Relaxed surfaces of K4GeTe4 (P-43n)

Miller indices refer to the conventional cell with roughly a = 14.2 Å. A slab's termination, or an adsorbate's site, needn't be the most stable one. Unless it was free, the lattice is the bulk crystal's, which may come from another functional.

A (100) slab (8 Ge, 32 K and 32 Te atoms), relaxed in r2SCAN+rVV10 with the first 29 atoms held:
72
Lattice="14.0892 0 0 0 14.0892 0 0 0 28.25" pbc="T T F"
Te 1.492 1.492 11.395
Te 12.597 12.597 11.395
Te 11.966 5.628 11.568
Te 2.123 8.461 11.568
K 1.311 4.985 11.715
K 12.778 9.104 11.715
Te 8.461 1.665 12.026
K 12.025 2.064 11.967
K 8.356 5.233 11.963
K 5.733 8.856 11.963
K 2.064 12.025 11.967
Te 5.628 12.424 12.026
Ge 7.045 0 13.425
Te 5.38 1.417 14.825
Te 8.709 12.673 14.825
K 1.812 1.311 14.888
K 4.981 4.981 14.884
K 9.108 9.108 14.884
K 12.277 12.778 14.888
K 12.03 5.733 15.136
K 2.06 8.356 15.136
Te 1.417 4.921 15.283
Te 12.673 9.168 15.283
Te 12.424 2.123 15.531
Te 8.537 5.553 15.456
Te 5.553 8.537 15.456
Te 1.665 11.966 15.531
K 8.856 2.06 15.636
K 5.233 12.03 15.636
Te 6.101 1.053 7.708
Te 7.988 13.036 7.708
K 2.262 1.859 7.906
K 5.759 5.033 7.948
K 8.33 9.057 7.948
K 11.827 12.231 7.906
K 12.754 5.078 8.143
K 1.335 9.011 8.143
Te 12.7 1.541 8.347
Te 2.152 5.513 8.277
Te 11.937 8.577 8.277
Te 1.39 12.548 8.347
Te 9.154 5.544 8.438
Te 4.935 8.545 8.438
K 9.254 2.016 8.618
K 4.836 12.073 8.618
Ge 0 0 9.896
Ge 3.529 6.974 9.936
Ge 10.56 7.115 9.936
K 5.043 1.739 11.116
K 9.046 12.35 11.116
Te 4.922 5.323 11.372
Te 9.167 8.766 11.372
Ge 14.08 3.521 16.95
Ge 7.045 7.045 16.962
Ge 0.009 10.568 16.95
K 5.21 2.054 18.202
K 8.879 12.036 18.202
Te 1.612 2.108 18.399
Te 12.478 11.981 18.399
Te 5.557 5.575 18.487
Te 8.532 8.514 18.487
Te 12.661 4.928 18.606
Te 1.428 9.161 18.606
K 2.032 5.697 18.71
K 12.058 8.392 18.71
K 12.205 1.362 19.008
K 9.058 4.905 18.973
K 5.031 9.184 18.973
K 1.884 12.727 19.008
Te 8.611 1.36 19.204
Te 5.478 12.729 19.204
Ge 7.045 0 20.774

A (110) slab (16 Ge, 64 K and 64 Te atoms), relaxed in r2SCAN+rVV10 with the first 90 atoms held:
144
Lattice="14.0892 0 0 0 19.9251 0 0 0 35.4851" pbc="T T F"
K 2.06 2.208 12.407
K 9.104 7.754 12.407
Te 5.628 12.641 12.437
Te 12.673 17.247 12.437
Ge 7.045 0 12.761
Te 5.553 2.11 12.761
K 9.108 2.919 12.761
K 2.064 7.044 12.761
Te 12.597 7.853 12.761
Ge 0 9.963 12.761
Te 12.597 12.073 12.761
K 2.064 12.881 12.761
K 9.108 17.007 12.761
Te 5.553 17.815 12.761
Te 12.673 2.679 13.085
Te 5.628 7.284 13.085
K 9.104 12.171 13.115
K 2.06 17.717 13.115
Te 8.537 0 14.871
Te 1.492 9.963 14.871
K 4.985 10.317 14.97
K 12.778 14.769 15.005
K 5.733 15.119 15.005
K 12.03 19.571 14.97
Te 1.665 4.482 15.24
Te 8.709 5.481 15.24
Ge 0 2.491 15.252
Ge 7.045 7.472 15.252
Te 1.417 0.324 15.44
K 5.233 4.452 15.359
K 12.277 5.51 15.359
Te 8.461 9.639 15.44
Te 9.168 14.768 15.564
Te 2.123 15.119 15.564
K 4.981 0 15.68
K 12.025 9.963 15.68
Te 12.424 2.478 17.243
K 8.856 2.598 17.213
K 1.812 7.365 17.213
Te 5.38 7.484 17.243
K 1.311 12.206 17.567
Te 4.921 12.765 17.567
Te 11.966 17.123 17.567
K 8.356 17.681 17.567
Ge 3.522 14.944 17.743
Ge 10.567 14.944 17.743
K 8.356 12.206 17.918
Te 11.966 12.765 17.918
Te 4.921 17.123 17.918
K 1.311 17.681 17.918
Te 5.38 2.478 18.242
Te 12.424 7.484 18.242
K 1.812 2.598 18.272
K 8.856 7.365 18.272
K 12.025 0 19.805
K 4.981 9.963 19.805
Te 2.123 14.768 19.921
Te 9.168 15.119 19.921
Te 8.461 0.324 20.045
Te 1.417 9.639 20.045
K 12.277 4.452 20.126
K 5.233 5.51 20.126
Ge 7.045 2.491 20.233
Te 8.709 4.482 20.245
Te 1.665 5.481 20.245
Ge 0 7.472 20.233
K 12.03 10.317 20.515
K 5.733 14.769 20.48
K 12.778 15.119 20.48
K 4.985 19.571 20.515
Te 1.492 0 20.614
Te 8.537 9.963 20.614
Te 5.628 2.679 22.4
Te 12.673 7.284 22.4
K 2.06 12.171 22.37
K 9.104 17.717 22.37
Ge 0 0 22.724
Te 12.597 2.11 22.724
K 2.064 2.919 22.724
K 9.108 7.044 22.724
Te 5.553 7.853 22.724
Ge 7.045 9.963 22.724
Te 5.553 12.073 22.724
K 9.108 12.881 22.724
K 2.064 17.007 22.724
Te 12.597 17.815 22.724
Te 12.673 12.641 23.048
Te 5.628 17.247 23.048
K 9.104 2.208 23.078
K 2.06 7.754 23.078
Te 12.054 7.383 7.61
K 7.802 7.637 7.85
K 1.289 7.592 8.029
Te 5.589 12.546 8.144
Te 12.65 17.264 8.178
K 2.238 12.736 8.467
K 9.273 17.227 8.484
Te 4.448 6.798 8.597
Ge 10.618 7.376 9.699
K 11.984 10.269 9.815
Te 2.744 5.014 9.926
K 4.796 0.043 10
Te 9.636 4.99 9.979
Te 8.508 10.253 10.13
Ge 7.09 12.445 10.21
Ge 0.069 17.422 10.231
Te 1.367 19.645 10.155
K 12.272 14.524 10.32
K 5.251 15.383 10.279
K 13.185 5.019 10.383
Te 8.751 14.458 10.362
Te 1.732 15.424 10.409
Te 8.411 0.05 10.549
K 12.013 0.219 10.505
K 4.988 9.694 10.591
Te 1.442 10.011 10.587
K 6.178 4.771 10.702
K 13.222 4.771 24.783
Te 1.366 0.05 24.936
K 12.033 9.694 24.894
Te 8.486 10.011 24.898
K 4.968 0.219 24.98
K 6.14 5.019 25.102
Te 1.707 14.458 25.123
Te 8.777 15.424 25.076
K 5.228 14.524 25.165
K 12.295 15.383 25.206
Ge 0.045 12.445 25.275
Ge 7.114 17.422 25.254
Te 8.412 19.645 25.33
Te 1.463 10.253 25.355
K 11.841 0.043 25.485
Te 2.591 4.99 25.506
Te 9.789 5.014 25.559
K 4.939 10.269 25.67
Ge 3.573 7.376 25.786
Te 11.492 6.798 26.888
K 9.282 12.736 27.018
K 2.228 17.227 27.001
Te 12.633 12.546 27.341
Te 5.605 17.264 27.307
K 8.333 7.592 27.456
K 0.758 7.637 27.635
Te 5.009 7.383 27.876

A (100) slab (8 Ge, 32 K and 32 Te atoms), relaxed in r2SCAN+rVV10 with the first 28 atoms held:
72
Lattice="14.0892 0 0 0 14.0892 0 0 0 30.4016" pbc="T T F"
Te 8.537 5.553 12.021
Te 5.553 8.537 12.021
Te 12.424 2.123 12.097
Te 1.665 11.966 12.097
K 8.856 2.06 12.202
K 5.233 12.03 12.202
Ge 0 3.522 13.513
Ge 7.045 7.045 13.513
Ge 0 10.567 13.513
K 5.233 2.06 14.825
K 8.856 12.03 14.825
Te 1.665 2.123 14.93
Te 12.424 11.966 14.93
Te 5.553 5.553 15.005
Te 8.537 8.537 15.005
Te 12.673 4.921 15.178
Te 1.417 9.168 15.178
K 2.06 5.733 15.325
K 12.03 8.356 15.325
K 12.277 1.311 15.573
Te 8.709 1.417 15.636
K 9.108 4.981 15.577
K 4.981 9.108 15.577
Te 5.38 12.673 15.636
K 1.812 12.778 15.573
Ge 7.045 0 17.036
Te 5.628 1.665 18.435
Te 8.461 12.424 18.435
K 5.144 1.687 7.805
K 8.945 12.402 7.805
Te 8.475 1.619 8.516
Te 5.614 12.47 8.516
Ge 7.045 0 9.924
Te 5.363 1.431 11.345
Te 8.727 12.658 11.345
K 1.82 1.29 11.553
K 5.052 4.955 11.575
K 9.037 9.134 11.575
K 12.27 12.799 11.553
Te 1.427 4.907 11.829
K 12.042 5.691 11.754
K 2.048 8.398 11.754
Te 12.662 9.182 11.829
K 5.713 5.218 18.504
K 8.376 8.871 18.504
K 2.138 2.068 18.573
K 11.951 12.021 18.573
K 12.805 4.975 18.714
K 1.284 9.114 18.714
Te 2.139 5.7 18.874
Te 11.95 8.39 18.874
Te 12.64 1.522 19.064
Te 9.169 5.269 19.131
Te 4.92 8.82 19.131
Te 1.449 12.567 19.064
K 9.151 1.716 19.158
K 4.938 12.373 19.158
Ge 10.555 6.962 20.538
Ge 3.534 7.128 20.538
Ge 0 0 20.586
Te 4.91 5.473 21.966
Te 9.18 8.616 21.966
Te 1.589 1.407 22.07
Te 12.5 12.682 22.07
Te 11.966 5.569 22.24
Te 2.123 8.52 22.24
K 1.421 4.965 22.26
K 12.668 9.124 22.26
K 12.271 2.078 22.519
K 8.311 5.316 22.496
K 5.779 8.773 22.496
K 1.818 12.011 22.519

A (210) slab (16 Ge, 64 K and 64 Te atoms), relaxed in r2SCAN+rVV10 with the first 94 atoms held:
144
Lattice="14.0892 0 0 0 31.5043 0 0 0 32.1863" pbc="T T F"
Ge 7.045 9.451 12.124
K 12.03 27.32 12.532
K 12.277 11.346 12.643
Te 8.537 27.687 12.551
K 9.104 4.318 12.665
K 1.311 19.511 12.667
K 2.064 3.532 12.776
Te 8.709 11.336 12.765
Te 4.921 20.041 12.844
Te 12.597 4.299 13.032
K 5.233 12.35 12.977
K 8.356 19.401 13
Te 1.665 12.284 13.081
Te 5.628 3.657 13.16
Te 11.966 19.93 13.177
Te 1.417 27.814 13.192
K 4.981 27.431 13.318
Ge 0 6.301 13.699
Ge 0 14.177 13.699
Ge 3.522 22.053 13.699
Ge 10.567 22.053 13.699
Ge 0 29.929 13.699
K 4.981 16.675 14.081
Te 5.628 8.944 14.239
Te 1.417 16.292 14.206
Te 11.966 24.176 14.222
Te 1.665 0.318 14.317
K 5.233 0.252 14.421
Te 12.597 8.303 14.366
K 8.356 24.706 14.399
Te 8.709 1.265 14.633
K 2.064 9.07 14.622
Te 4.921 24.065 14.555
K 9.104 8.284 14.733
K 1.311 24.595 14.731
K 12.277 1.256 14.756
Te 8.537 16.419 14.848
K 12.03 16.786 14.867
Ge 7.045 3.15 15.274
Te 12.424 29.288 15.584
K 8.856 29.41 15.594
Te 1.492 5.634 15.701
Te 12.673 13.314 15.695
Te 2.123 21.197 15.711
Te 9.168 21.531 15.822
K 4.985 5.938 15.906
K 9.108 12.983 15.927
Te 8.461 5.146 16.138
Te 5.553 13.75 16.182
K 5.733 21.021 16.241
K 12.778 21.354 16.352
K 12.025 5.378 16.468
K 2.06 13.545 16.487
Te 5.38 28.972 16.532
K 1.812 29.076 16.598
Ge 7.045 15.752 16.85
K 1.812 2.429 17.101
Te 5.38 2.532 17.167
K 2.06 17.959 17.212
K 12.025 26.126 17.231
K 12.778 10.151 17.348
K 5.733 10.483 17.458
Te 5.553 17.754 17.517
Te 8.461 26.358 17.561
K 9.108 18.521 17.773
K 4.985 25.566 17.793
Te 9.168 9.974 17.877
Te 2.123 10.307 17.989
Te 12.673 18.191 18.004
Te 1.492 25.871 17.998
K 8.856 2.094 18.105
Te 12.424 2.217 18.115
Ge 7.045 28.354 18.425
K 12.03 14.718 18.833
Te 8.537 15.085 18.851
K 12.277 30.249 18.944
K 1.311 6.91 18.968
K 9.104 23.22 18.966
Te 4.921 7.44 19.144
K 2.064 22.435 19.077
Te 8.709 30.239 19.066
K 8.356 6.799 19.301
Te 12.597 23.202 19.333
K 5.233 31.253 19.278
Te 1.665 31.187 19.382
Te 11.966 7.329 19.478
Te 1.417 15.213 19.493
Te 5.628 22.56 19.46
K 4.981 14.829 19.618
Ge 0 1.575 20
Ge 3.522 9.451 20
Ge 10.567 9.451 20
Ge 0 17.327 20
Ge 0 25.203 20
K 5.572 29.208 7.718
Te 8.803 28.881 8.597
K 8.639 10.541 9.412
K 8.888 25.593 9.747
Te 5.491 26.453 9.816
Te 5.424 10.18 10.256
Ge 7.114 28.367 10.492
K 1.615 14.837 10.844
Te 5.716 30.495 11.018
K 12.013 7.108 11.123
K 2.216 30.331 11.085
Te 8.475 7.459 11.176
K 12.84 22.641 11.226
K 5.627 23.184 11.213
K 4.918 6.809 11.521
Te 9.199 22.568 11.535
K 9.268 31.002 11.466
Te 12.81 30.685 11.602
Te 1.406 6.98 11.652
Te 2.133 22.853 11.68
Te 12.491 14.753 11.767
Te 1.489 3.649 20.521
Te 5.613 27.838 20.547
Te 11.948 11.56 20.571
K 5.231 19.243 20.615
K 8.399 12.059 20.662
Te 1.677 19.215 20.671
Te 12.581 27.217 20.655
Te 4.918 11.517 20.841
K 1.982 27.935 20.805
K 1.307 11.99 20.91
K 12.293 20.124 20.936
Te 8.733 20.088 20.98
K 9.067 27.211 20.975
K 12.227 4.207 21.119
Ge 7.069 21.996 21.568
Te 12.481 16.741 21.918
Te 12.663 0.84 22.012
Te 2.151 8.681 22.046
Te 1.405 24.535 22.047
Te 9.207 8.818 22.116
K 4.927 24.66 22.188
K 5.717 8.54 22.409
K 12.808 8.834 22.52
Te 8.48 24.014 22.493
K 12.003 24.399 22.57
K 1.883 1.065 22.684
K 1.608 16.623 22.857
Te 5.434 21.291 23.431
K 8.648 20.956 24.309

A (211) slab (16 Ge, 64 K and 64 Te atoms), relaxed in r2SCAN+rVV10 with the first 72 atoms held:
144
Lattice="19.9251 0 0 0 24.4031 0 0 0 29.9196" pbc="T T F"
Te 17.123 7.052 12.768
Te 2.802 19.254 12.768
Te 12.765 6.765 12.971
Te 2.478 7.581 12.955
Te 7.16 18.967 12.971
Te 17.447 19.783 12.955
K 17.717 1.478 13.204
Ge 2.491 10.168 13.165
K 2.208 13.68 13.204
Ge 17.434 22.37 13.165
K 7.044 1.191 13.412
K 12.881 1.191 13.412
K 7.044 13.393 13.412
K 12.881 13.393 13.412
Te 7.484 6.765 13.532
Te 12.441 18.967 13.532
K 2.208 0.9 13.613
K 17.717 13.102 13.613
K 0 5.259 14.109
K 0 17.46 14.109
Te 9.963 11.34 14.163
Te 9.963 23.542 14.163
Te 0.324 10.832 14.43
Te 19.601 23.034 14.43
K 10.317 4.681 14.522
K 4.452 5.142 14.5
Te 4.482 11.139 14.517
K 9.609 16.883 14.522
K 15.473 17.344 14.5
Te 15.443 23.341 14.517
K 15.119 5.142 15.113
Te 15.119 11.139 15.078
K 4.806 17.344 15.113
Te 4.806 23.341 15.078
K 12.206 9.034 15.572
K 7.719 21.236 15.572
K 17.681 8.748 15.775
K 7.365 9.613 15.777
K 2.244 20.95 15.775
K 12.56 21.814 15.777
Ge 7.472 6.101 16.041
Ge 12.453 18.302 16.041
Te 7.284 3.514 16.135
Te 12.641 15.715 16.135
Te 2.11 3.206 16.26
Te 17.815 3.206 16.26
Te 2.11 15.407 16.26
Te 17.815 15.407 16.26
K 2.598 8.748 16.388
K 17.327 20.95 16.388
Te 12.641 2.985 16.509
Te 7.284 15.186 16.509
K 9.609 1.075 17.072
Te 9.639 7.072 17.089
K 10.317 13.276 17.072
Te 10.287 19.274 17.089
Te 5.481 7.052 17.407
Te 14.444 19.254 17.407
K 0 0.493 17.479
K 15.473 0.9 17.499
Ge 0 4.067 17.479
Te 0 6.651 17.479
Ge 14.944 10.168 17.479
K 0 12.694 17.479
K 4.452 13.102 17.499
Ge 0 16.269 17.479
Te 0 18.853 17.479
Ge 4.981 22.37 17.479
Te 14.768 7.581 17.594
Te 5.157 19.783 17.594
K 4.806 1.478 17.703
K 15.119 13.68 17.703
Te 2.581 2.867 7.888
Te 17.344 15.068 7.888
K 10.093 0.752 8.473
K 9.832 12.953 8.473
K 19.721 0.673 8.92
K 0.204 12.875 8.92
K 5.464 1.073 9.017
K 14.461 13.275 9.017
Te 14.802 6.822 9.283
Te 5.123 19.024 9.283
K 17.624 4.885 9.92
K 2.301 17.087 9.92
K 2.726 5.566 10.114
K 17.199 17.768 10.114
K 12.345 4.508 10.242
K 7.58 16.709 10.242
Ge 2.541 2.137 10.349
Ge 17.384 14.338 10.349
Te 12.019 11.203 10.42
Te 17.257 11.73 10.416
Te 7.906 23.404 10.42
Te 2.668 23.931 10.416
Te 7.815 11.286 10.52
Te 12.11 23.487 10.52
Te 2.612 11.035 10.741
Te 17.313 23.236 10.741
Te 0.325 3.103 11.372
K 19.474 9.276 11.44
Te 19.6 15.305 11.372
K 0.451 21.477 11.44
Te 9.837 2.532 11.549
Te 10.088 14.733 11.549
Te 4.546 3.083 11.684
Ge 14.953 6.043 11.715
Ge 9.949 12.145 11.706
Te 15.379 15.285 11.684
Ge 4.972 18.245 11.715
Ge 9.976 24.347 11.706
K 10.007 8.639 11.826
K 14.777 9.552 11.839
K 9.918 20.84 11.826
K 5.148 21.754 11.839
Te 15.153 3.451 11.883
K 5.505 9.125 11.851
Te 4.772 15.652 11.883
K 14.42 21.327 11.851
Te 12.816 11.121 18.599
Te 7.109 23.323 18.599
Te 17.097 10.864 18.752
Te 7.383 11.66 18.784
Te 2.828 23.066 18.752
Te 12.543 23.862 18.784
Ge 12.499 2.039 18.916
K 12.234 5.497 18.857
Ge 7.426 14.241 18.916
K 7.691 17.698 18.857
K 2.79 5.264 18.998
K 17.135 17.466 18.998
K 17.058 5.146 19.115
K 2.867 17.348 19.115
K 7.943 5.011 19.225
K 11.982 17.213 19.225
Te 0.046 3.193 19.882
Te 19.879 15.395 19.882
Te 10.337 2.767 20.185
Te 9.588 14.969 20.185
Te 14.51 2.958 20.284
Te 5.415 15.16 20.284
K 14.799 9.336 20.697
K 5.126 21.538 20.697
K 12.472 0.736 21.951
K 7.453 12.938 21.951
